Relaxed crystal structures

CeAl2Ge2 (P-3m1), relaxed in r2SCAN:
{"group": "P-3m1", "cell": {"a": 4.268, "c": 6.977}, "sites": [["Ce", "1a", 0, 0, 0], ["Al", "2d", "1/3", "2/3", 0.3632], ["Ge", "2d", "1/3", "2/3", 0.7312]]}
